Relaxed crystal structures

MnWCl5 (P-6), relaxed in r2SCAN+U:
{"group": "P-6", "cell": {"a": 6.416, "c": 11.906}, "sites": [["W", "2h", "1/3", "2/3", 0.1288], ["Mn", "2i", "2/3", "1/3", 0.3011], ["Cl", "3j", 0.6335, 0.6611, 0], ["Cl", "6l", 0.3134, 0.343, 0.2483], ["Cl", "1f", "2/3", "1/3", 0.5]]}

MnWCl5 (P-6), relaxed in r2SCAN+U:
{"group": "P-6", "cell": {"a": 6.431, "c": 12.132}, "sites": [["W", "2h", "1/3", "2/3", 0.1351], ["Mn", "2i", "2/3", "1/3", 0.3037], ["Cl", "3j", 0.622, 0.6599, 0], ["Cl", "6l", 0.312, 0.3396, 0.2505], ["Cl", "1f", "2/3", "1/3", 0.5]]}

K2MnPdCl6 (P21/c), relaxed in r2SCAN+U:
{"group": "P2_1/c", "cell": {"a": 9.937, "b": 6.978, "c": 7.013, "beta": 89.94}, "sites": [["K", "4e", 0.2592, 0.9934, 0.0365], ["Mn", "2c", 0, 0.5, 0], ["Pd", "2d", 0.5, 0.5, 0], ["Cl", "4e", 0.2509, 0.0529, 0.4964], ["Cl", "4e", 0.0269, 0.7017, 0.2981], ["Cl", "4e", 0.4747, 0.7263, 0.2734]]}

K2MnPdCl6 (P21/c), relaxed in r2SCAN+U:
{"group": "P2_1/c", "cell": {"a": 10.008, "b": 6.901, "c": 7.12, "beta": 90.75}, "sites": [["K", "4e", 0.2506, 0.9803, 0.0666], ["Mn", "2c", 0, 0.5, 0], ["Pd", "2d", 0.5, 0.5, 0], ["Cl", "4e", 0.2518, 0.0747, 0.4951], ["Cl", "4e", 0.0348, 0.702, 0.2971], ["Cl", "4e", 0.46, 0.6939, 0.3026]]}

K2MnPdCl6 (P21/m), relaxed in r2SCAN+U:
{"group": "P2_1/m", "cell": {"a": 7.039, "b": 9.959, "c": 6.931, "beta": 90.04}, "sites": [["K", "2e", 0.0515, 0.25, 0.9869], ["K", "2e", 0.5453, 0.25, 0.511], ["Mn", "2c", 0, 0, 0.5], ["Pd", "2b", 0.5, 0, 0], ["Cl", "2e", 0.4994, 0.25, 0.0518], ["Cl", "2e", 0.9959, 0.25, 0.4421], ["Cl", "4f", 0.2911, 0.0286, 0.7065], ["Cl", "4f", 0.7926, 0.0287, 0.7918]]}

K2NiMnCl6 (P21/c), relaxed in r2SCAN+U:
{"group": "P2_1/c", "cell": {"a": 9.887, "b": 6.896, "c": 6.903, "beta": 89.9}, "sites": [["K", "4e", 0.2637, 0.9966, 0.0281], ["Mn", "2c", 0, 0.5, 0], ["Ni", "2d", 0.5, 0.5, 0], ["Cl", "4e", 0.2589, 0.042, 0.4983], ["Cl", "4e", 0.0202, 0.6949, 0.3051], ["Cl", "4e", 0.478, 0.7278, 0.272]]}

K2MnTiCl6 (Pmc21), relaxed in r2SCAN+U:
{"group": "Pmc2_1", "cell": {"a": 7.058, "b": 11.823, "c": 6.325}, "sites": [["K", "2a", 0, 0.6581, 0.317], ["K", "2b", 0.5, 0.1616, 0.2982], ["Ti", "2a", 0, -0.0008, -0.0526], ["Mn", "2b", 0.5, 0.5003, 0.1616], ["Cl", "2a", 0, 0.1699, 0.1944], ["Cl", "4c", 0.2465, 0.9163, 0.1974], ["Cl", "2b", 0.5, 0.6676, 0.4147], ["Cl", "4c", 0.2562, 0.4156, 0.4141]]}
